Relaxed structures: amorphous Zr70La30 oxynitride with 20% N

A learned potential made each cell by melting and quenching, and DFT then relaxed it at 0 K.

A cell of the glass, with its volume free (La11N13O51Zr27), relaxed in r2SCAN+rVV10:
102
Lattice="11.3064 0 0 0 11.3064 0 0 0 11.3064" pbc="T T T"
N 0.436 6.254 0.194
O 0.024 1.019 0.299
La 2.046 9.799 0.305
O 9.887 3.495 0.37
La 5.451 10.708 0.452
Zr 9.828 10.969 0.539
N 9.002 6.53 0.563
Zr 5.587 4.384 0.759
O 7.835 0.595 0.918
O 2.781 7.731 0.979
N 1.642 3.362 1.09
Zr 10.709 7.731 1.095
Zr 7.38 7.831 1.105
Zr 2.084 5.482 1.169
O 5.39 8.376 1.333
O 4.193 5.618 1.527
Zr 2.974 1.714 1.631
O 7.358 4.075 1.578
Zr 11.197 2.561 1.78
O 8.813 9.337 1.858
O 4.644 2.806 1.951
O 3.424 11.012 2.036
O 0.618 9.147 2.325
Zr 8.743 5.293 2.435
O 9.976 0.513 2.602
O 6.031 10.717 2.733
O 1.256 1.291 2.817
Zr 7.775 0.273 2.917
N 7.527 7.051 3.034
O 10.323 7.053 3.025
O 10.327 3.966 3.068
O 1.906 6.224 3.064
La 4.313 7.247 3.224
Zr 0.299 11.034 3.734
Zr 8.983 8.487 3.84
O 7.13 1.821 3.973
Zr 0.918 7.826 4.065
O 5.359 5.476 4.214
La 4.192 10.654 4.292
La 5.125 3.21 4.391
O 8.329 4.939 4.463
O 1.894 9.823 4.538
O 8.156 10.336 4.515
O 10.719 9.201 4.678
O 3.486 1.441 4.854
Zr 10.281 4.273 5.155
Zr 6.931 6.347 5.175
O 2.724 7.407 5.18
O 0.909 3.689 5.378
N 0.066 6.275 5.356
N 5.589 8.208 5.353
N 0.296 0.529 5.62
Zr 2.101 5.497 5.74
N 8.408 7.789 5.775
Zr 7.538 1.324 5.92
O 5.896 11.229 5.923
N 3.504 3.959 5.951
N 9.259 2.584 6.081
Zr 7.013 9.411 6.117
Zr 2.215 2.361 6.221
Zr 1.219 10.25 6.54
Zr 10.187 7.138 6.768
O 9.516 5.211 6.903
N 6.448 2.603 7.014
O 3.161 10.471 7.034
O 6.704 5.488 7.121
O 0.45 8.483 7.086
O 8.428 11.267 7.24
Zr 10.318 1.228 7.393
La 3.907 8.142 7.382
Zr 8.176 3.839 7.546
N 2.583 6.001 7.638
O 0.658 2.263 7.712
La 4.861 0.63 7.996
O 6.258 9.372 8.002
O 3.247 2.277 8.121
La 4.528 4.453 8.153
O 0.171 10.858 8.287
O 9.051 8.739 8.432
O 9.221 2.462 8.716
O 10.687 6.795 8.884
O 4.995 6.896 9.002
La 7.306 6.937 9.091
Zr 11.02 9 9.102
Zr 7.818 10.331 9.111
Zr 1.458 6.248 9.322
O 0.483 4.414 9.54
O 8.319 4.813 9.464
O 1.665 8.311 9.5
O 6.417 0.447 9.712
La 1.4 2.296 9.88
O 9.219 0.144 10.003
O 5.682 3.499 10.319
O 4.128 9.305 10.416
Zr 10.122 5.131 10.508
O 3.06 5.635 10.509
La 7.883 2.342 10.591
O 7.308 9.112 10.693
Zr 4.362 7.365 11.025
O 3.085 1.014 11.073
N 10.879 9.368 11.102
O 6.249 6.33 11.269

A cell of the glass, with its volume free (La12N12O50Zr25), relaxed in r2SCAN+rVV10:
99
Lattice="11.293 0 0 0 11.293 0 0 0 11.293" pbc="T T T"
Zr 6.17 0.321 0.049
N 10.017 6.03 0.09
La 0.337 8.208 0.128
O 7.126 7.941 0.194
O 2.836 2.52 0.269
O 6.407 2.374 0.426
O 4.566 4.526 0.394
O 0.846 4.564 0.416
O 8.426 0.78 0.739
Zr 5.603 6.22 0.834
O 10.164 3.103 0.882
O 4.308 0.616 1.198
O 0.274 0.804 1.151
Zr 1.057 2.705 1.174
O 9.685 9.384 1.297
Zr 4.536 2.695 1.47
N 2.098 9.315 1.849
Zr 4.119 9.674 1.832
O 6.46 10.328 1.762
Zr 10.393 5.119 1.867
Zr 8.036 2.357 2.034
Zr 8.002 8.718 1.95
O 8.405 4.328 2.138
O 5.068 7.901 2.149
O 0.123 6.743 2.547
N 5.86 5.458 2.834
O 8.736 6.994 2.758
O 0.59 3.644 2.978
O 2.821 6.149 2.976
N 6.212 1.922 3.061
La 10.405 10.853 3.065
N 3.429 2.986 3.208
Zr 1.643 7.98 3.357
Zr 6.408 11.207 3.645
N 9.079 1.615 3.685
Zr 7.668 5.387 3.697
O 8.11 9.835 3.688
O 4.48 10.626 3.674
Zr 4.58 6.724 4.006
Zr 2.27 4.563 4.125
O 9.901 4.823 4.201
La 2.722 0.876 4.395
O 3.282 8.358 4.411
N 11.232 8.845 4.439
O 0.404 1.079 4.53
Zr 10.569 2.777 4.5
Zr 5.237 3.216 4.552
Zr 10.4 6.923 4.571
O 1.155 6.274 4.957
O 7.113 4.002 5.148
N 4.058 4.939 5.213
O 8.364 6.682 5.242
O 6.428 10.634 5.649
N 4.577 1.757 5.776
O 1.217 3.76 5.845
N 5.419 7.347 5.826
La 4.204 9.566 6.111
La 7.559 8.574 6.198
O 2.215 10.781 6.191
La 8.052 1.059 6.398
O 9.873 2.663 6.431
O 10.53 6.618 6.647
La 0.288 9.656 6.681
La 8.756 4.89 6.812
Zr 4.874 5.661 7.027
Zr 1.211 5.917 6.988
N 9.085 10.269 7.115
O 1.526 7.962 7.455
La 0.674 2.312 7.726
O 6.704 5.318 7.824
Zr 4.636 1.902 7.875
O 6.752 2.007 7.889
N 3.082 6.016 7.992
O 2.665 1.497 8.398
O 4.474 9.051 8.401
O 4.601 3.763 8.486
O 0.524 4.561 8.528
O 7.485 8.165 8.68
O 9.047 5.191 9.076
Zr 2.816 7.89 9.095
Zr 8.917 9.878 9.081
O 10.414 11.174 9.549
La 6.864 3.661 9.632
O 4.979 0.944 9.741
O 9.208 2.691 9.745
O 9.931 8.288 9.738
Zr 5.838 8.711 9.852
O 1.782 9.487 9.861
O 7.155 10.461 9.978
La 2.819 4.671 10.094
O 0.51 2.382 10.215
Zr 10.546 4.262 10.205
Zr 8.535 6.763 10.211
La 2.773 0.24 10.428
O 1.857 6.786 10.444
O 4.647 7.131 10.392
Zr 10.101 1.248 10.927
O 7.113 5.464 11.05
O 4.696 9.886 11.114

A cell of the glass, with its volume free (La11N13O51Zr27), relaxed in r2SCAN+rVV10:
102
Lattice="11.2835 0 0 0 11.2835 0 0 0 11.2835" pbc="T T T"
Zr 8.737 6.237 0.018
O 0.232 9.415 0.077
O 9.844 4.253 0.185
Zr 2.776 5.048 0.328
O 8.107 8.158 0.276
O 6.922 4.755 0.36
La 8.284 2.461 0.675
O 2.291 0.369 0.888
N 1.88 3.181 0.937
N 2.076 6.888 1.05
O 10.619 6.776 1.212
N 4.259 9.112 1.348
O 4.551 1.706 1.58
O 5.89 7.001 1.619
O 8.671 0.362 1.664
Zr 0.652 1.422 1.983
O 4.164 5.083 1.953
O 8.462 5.823 2.043
Zr 4.497 10.94 2.052
Zr 3.775 7.299 2.152
O 10.625 2.935 2.319
Zr 10.306 4.977 2.355
Zr 6.448 5.101 2.372
O 7.517 3.282 2.568
La 0.223 8.614 2.749
O 6.312 10.665 2.839
O 0.647 10.94 3.046
La 6.845 8.317 3.286
La 3.552 3.194 3.375
O 9.133 9.487 3.483
Zr 8.149 0.047 3.627
O 0.691 5.127 3.585
O 1.595 1.929 3.759
O 2.18 7.78 3.868
O 3.572 10.811 3.898
O 4.724 7.261 4.002
O 9.114 1.667 4.084
O 5.679 3.957 4.078
O 7.117 6.156 4.132
O 9.317 4.444 4.193
O 10.178 7.195 4.438
Zr 7.624 3.038 4.648
O 6.533 1.306 4.713
La 10.988 2.966 4.881
Zr 1.669 0.099 4.979
Zr 3.71 8.726 5.12
O 3.15 4.689 5.19
Zr 1.611 5.962 5.173
Zr 8.776 6.032 5.402
N 5.597 9.461 5.355
Zr 4.993 0.303 5.518
Zr 9.68 9.015 5.48
N 0.249 9.939 5.58
O 3.52 1.671 5.721
La 5.308 5.626 5.727
N 8.409 10.612 5.889
O 7.43 4.467 6.196
O 0.669 4.505 6.346
N 8.047 7.8 6.315
O 0.758 1.368 6.371
N 2.835 10.168 6.429
O 9.117 2.415 6.483
O 3.422 7.232 6.481
O 0.69 7.093 6.656
Zr 6.952 9.606 6.9
O 9.626 5.753 7.303
Zr 1.026 9.005 7.295
La 9.967 0.45 7.354
La 2.296 2.91 7.418
N 5.6 11.275 7.511
O 10.24 9.064 7.761
O 5.152 5.472 8.089
La 8.588 3.749 8.189
O 2.369 5.112 8.152
Zr 0.331 5.656 8.275
Zr 8.8 7.469 8.368
Zr 3.743 10.484 8.364
Zr 3.555 6.715 8.563
O 10.991 3.65 8.735
O 4.381 8.672 8.841
O 7.467 8.947 8.842
O 1.559 10.395 8.793
O 1.618 7.541 9.037
O 8.499 0.583 9.169
Zr 6.363 0.794 9.363
O 7.579 6.042 9.467
N 6.698 2.836 9.582
O 1.777 1.919 9.685
N 10.237 6.766 9.73
N 4.227 0.492 9.877
Zr 5.817 4.684 9.912
O 4.029 3.76 10.435
O 1.093 5.208 10.392
O 4.296 6.333 10.472
Zr 1.129 11.178 10.62
Zr 0.326 3.188 10.659
La 5.822 8.47 10.83
Zr 0.627 7.38 10.917
O 6.663 10.833 10.967
Zr 3.481 1.949 11.13
La 8.937 10.321 11.059
N 10.949 1.181 11.245

A cell of the glass, with its volume free (La11N13O51Zr27), relaxed in r2SCAN+rVV10:
102
Lattice="11.207 0 0 0 11.207 0 0 0 11.207" pbc="T T T"
O 3.037 5.354 0.133
O 6.084 7.879 0.117
Zr 5.697 0.918 0.155
O 2.303 1.825 0.488
La 8.963 0.599 0.579
La 0.68 9.329 0.644
Zr 3.717 3.548 0.654
Zr 4.336 9.068 0.825
O 8.342 6.342 0.889
O 5.706 4.536 0.987
Zr 10.347 6.164 1.029
O 7.289 2.262 1.354
O 1.009 6.907 1.748
O 2.7 9.847 1.745
O 4.729 1.997 1.835
O 9.745 3.954 1.801
O 5.425 10.606 1.827
La 0.582 2.531 1.856
Zr 6.244 6.58 1.9
N 4.306 7.278 1.905
O 11.023 0.142 2.05
Zr 2.746 6.014 2.152
N 2.486 3.922 2.26
N 10.35 8.527 2.437
O 8.304 10.96 2.715
Zr 6.12 3.119 2.918
La 3.376 0.307 3.12
N 6.869 8.169 3.055
Zr 6.659 10.07 3.441
N 7.263 5.195 3.482
Zr 10.023 10.249 3.512
O 4.763 4.618 3.576
Zr 9.001 4.063 3.682
O 10.352 5.801 3.73
O 1.774 1.956 3.814
Zr 0.462 7.488 3.867
O 7.653 2.565 4.207
Zr 2.987 3.748 4.323
N 1.955 5.715 4.259
La 8.487 7.247 4.395
O 4.551 2.174 4.601
O 2.068 8.555 4.568
O 10.581 3.007 4.679
O 5.105 10.605 4.752
N 10.49 8.779 5.113
O 10.774 0.101 5.224
O 4.664 7.108 5.189
O 7.863 9.624 5.24
Zr 5.673 5.314 5.375
Zr 0.831 1.587 5.637
Zr 0.099 4.883 5.67
N 2.391 0.208 5.851
O 9.22 4.843 5.89
O 1.651 3.465 6.049
Zr 2.833 6.763 5.959
Zr 1.143 9.671 6.004
N 3.841 4.802 6.119
O 0.606 6.8 6.111
Zr 4.396 0.814 6.208
O 7.063 6.671 6.26
La 5.737 8.734 6.427
La 8.617 2.241 6.537
Zr 9.148 9.397 6.91
O 6.662 4.137 6.977
O 6.375 1.404 7.063
O 2.35 8.624 7.26
O 11.017 1.877 7.555
Zr 8.154 5.581 7.678
O 11.035 9.561 7.703
O 4.915 10.604 7.658
N 8.876 0.097 7.772
O 3.801 2.071 7.816
Zr 2.73 4.18 7.826
O 0.295 4.814 7.757
O 9.325 7.312 7.89
O 2.562 6.156 8.071
O 7.426 9.152 8.141
O 4.726 8.049 8.347
Zr 5.685 2.883 8.424
O 8.962 3.81 8.543
La 0.461 7.173 8.533
Zr 6.989 11.182 8.617
Zr 10.831 0.132 8.905
O 4.467 4.426 8.888
Zr 3.436 9.576 8.906
Zr 10.917 3.445 9.191
N 1.666 10.892 9.247
O 1.767 3.079 9.334
O 7.222 5.848 9.45
N 6.957 1.876 9.723
Zr 2.813 1.278 9.818
La 4.621 6.443 9.907
O 10.477 1.761 10.332
La 8.163 8.192 10.296
O 4.568 2.371 10.371
O 10.077 10.217 10.438
N 4.341 10.885 10.382
O 3.009 8.374 10.514
O 10.61 4.777 10.703
O 10.584 7.492 10.744
O 7.247 10.622 10.671
La 7.922 4.047 11.016

A cell of the glass, with its volume free (La11N13O51Zr27), relaxed in r2SCAN+rVV10:
102
Lattice="11.2414 0 0 0 11.2414 0 0 0 11.2414" pbc="T T T"
La 0.234 0.165 0.107
O 5.032 11.147 0.09
La 5.706 2.592 0.193
La 10.535 4.357 0.274
O 2.508 7.409 0.422
O 7.891 11.227 0.427
O 10.069 6.931 0.591
Zr 6.444 9.747 0.745
O 1.533 4.479 0.975
Zr 0.594 7.903 1.117
N 4.313 5.349 1.228
O 8.011 5.245 1.339
O 4.75 8.759 1.739
O 1.567 1.558 1.923
N 9.713 2.531 1.895
O 4.328 1.846 2.137
Zr 2.753 3.313 2.125
Zr 3.574 6.992 2.132
O 1.411 9.658 2.075
La 3.435 10.938 2.074
O 7.008 2.435 2.245
O 7.298 8.17 2.16
Zr 8.381 0.739 2.296
Zr 8.908 6.916 2.358
N 10.279 11.207 2.4
O 10.362 5.24 2.666
O 6.558 10.757 2.689
O 10.472 8.156 2.803
Zr 8.541 3.951 2.927
O 1.729 6.628 2.931
Zr 11.178 1.939 3.301
Zr 11.213 9.906 3.608
Zr 6.01 8.964 3.73
Zr 5.559 2.289 3.828
N 1.419 3.487 3.774
N 4.234 3.838 3.924
O 8.227 5.894 3.991
O 4.408 7.319 3.991
Zr 0.58 5.446 4.077
O 4.233 9.908 4.334
O 7.087 3.614 4.419
O 8.48 0.97 4.47
O 9.832 3.3 4.544
O 0.563 0.417 4.674
O 1.413 8.739 4.86
O 3.268 1.291 5.05
La 5.759 5.545 5.041
O 6.774 7.748 5.11
Zr 2.838 3.348 5.347
O 9.879 9.318 5.26
O 6.629 10.262 5.286
Zr 3.256 8.401 5.533
O 10.888 6.436 5.555
Zr 8.352 2.667 5.84
N 5.959 1.733 5.877
O 1.907 5.096 5.929
Zr 8.466 10.605 5.967
La 8.693 7.087 6.12
Zr 4.917 11.155 6.142
Zr 1.725 0.482 6.444
O 4.576 7.106 6.564
Zr 0.353 8.534 6.638
O 3.167 10.082 6.647
O 4.35 4.245 6.722
O 8.793 1.047 7.136
O 7.047 3.853 7.07
O 9.603 3.685 7.318
O 0.498 10.368 7.3
N 0.916 2.121 7.379
N 1.998 7.549 7.46
Zr 5.364 2.644 7.588
O 8.257 9.44 7.605
Zr 3.364 5.882 7.658
N 3.598 1.413 7.794
La 0.197 5.249 7.8
O 10.389 7.466 7.827
N 5.662 10.592 7.944
O 7.598 6.463 8.124
La 5.884 8.271 8.304
Zr 10.326 1.922 8.484
O 2.368 4.352 8.726
Zr 8.065 4.435 8.776
Zr 2.195 2.329 9.157
La 7.755 0.11 9.267
O 5.86 1.65 9.346
Zr 4.235 11.197 9.373
O 10.088 0.192 9.49
N 4.085 6.444 9.472
O 3.723 9.268 9.518
O 8.665 2.62 9.592
O 9.657 5.39 9.57
Zr 2.102 8.099 9.632
La 9.406 7.901 9.777
O 6.461 4.389 10.028
O 1.103 6.191 9.951
O 0.285 2.58 10.05
O 2.353 0.557 10.232
N 7.019 8.564 10.447
N 0.447 8.969 10.638
Zr 2.842 5.209 10.704
O 3.446 3.154 10.813
La 6.185 6.282 11.24

A cell of the glass, with its volume free (La12N12O50Zr25), relaxed in r2SCAN+rVV10:
99
Lattice="11.2458 0 0 0 11.2458 0 0 0 11.2458" pbc="T T T"
N 2.837 4.935 0.29
O 9.236 7.101 0.275
Zr 7.319 6.315 0.641
O 7.537 1.083 0.716
Zr 7.478 10.275 0.717
O 9.79 10.724 0.693
La 3.791 0.032 0.769
N 6.223 8.132 0.772
Zr 10.399 8.612 1.102
Zr 4.655 4.111 1.175
O 1.979 1.887 1.407
O 5.096 2.158 1.399
O 0.628 7.194 1.404
O 1.849 10.142 1.422
La 9.91 4.096 1.494
Zr 0.348 0.329 1.604
Zr 2.085 5.847 1.919
O 6.037 5.255 2.138
O 8.565 8.861 2.199
O 8.486 5.894 2.424
N 6.141 10.553 2.432
O 10.755 2.091 2.48
O 3.663 7.027 2.546
Zr 5.297 8.505 2.527
Zr 6.66 1.346 2.581
O 7.954 3.053 2.83
O 0.719 4.623 2.808
N 10.953 9.899 2.893
O 3.315 4.394 2.977
Zr 1.691 2.746 3.278
O 3.794 9.733 3.31
O 8.491 0.636 3.423
O 1.469 0.676 3.668
Zr 1.77 9.688 3.664
Zr 9.086 9.993 3.746
Zr 7.437 4.744 3.769
La 10.437 6.649 3.934
O 9.605 4.369 4.217
O 1.194 7.83 4.187
Zr 9.555 2.204 4.259
Zr 4.239 5.851 4.293
O 5.699 7.434 4.254
O 5.688 1.627 4.437
O 5.627 4.441 4.817
O 0.322 2.655 4.944
O 2.976 2.864 5.138
La 5.189 10.682 5.138
O 7.353 9.645 5.205
O 8.109 6.131 5.268
O 9.761 8.727 5.298
O 8.151 2.994 5.667
N 1.822 10.24 5.74
N 9.844 0.557 5.808
Zr 0.755 0.749 5.832
N 3.021 6.161 5.852
Zr 4.781 2.783 5.981
Zr 6.922 7.594 5.993
N 10.975 5.941 6.2
Zr 9.371 4.809 6.415
La 0.701 8.234 6.496
La 1.471 4.242 6.558
O 4.599 0.975 6.849
Zr 8.815 10.024 6.763
O 4.875 9.125 7.044
N 5.869 6.434 7.179
Zr 8.541 1.789 7.308
Zr 3.933 7.301 7.325
O 10.217 3.306 7.526
O 7.531 0.097 7.563
O 1.459 1.333 7.617
O 7.892 8.387 7.621
O 4.689 3.923 7.788
O 2.237 8.477 8.148
O 10.363 9.712 8.066
La 3.117 10.897 8.129
O 8.742 5.382 8.326
N 7.405 3.093 8.482
O 1.836 4.34 8.746
Zr 6.497 5.036 8.657
O 9.481 1.407 9.246
N 3.992 6.776 9.316
La 9.366 7.511 9.252
Zr 9.295 3.63 9.475
La 5.953 8.722 9.491
Zr 3.622 4.864 9.568
O 7.107 6.68 9.85
Zr 10.148 10.808 9.878
O 3.673 1.365 10.003
La 6.095 1.815 10.101
La 1.517 2.394 10.075
O 8.391 9.558 10.145
O 3.6 9.721 10.223
N 5.458 4.314 10.53
La 2.206 8.088 10.467
O 11.127 8.842 10.455
O 5.971 10.742 10.644
O 0.582 0.369 10.691
O 10.86 3.582 10.728
O 8.286 4.438 11.038
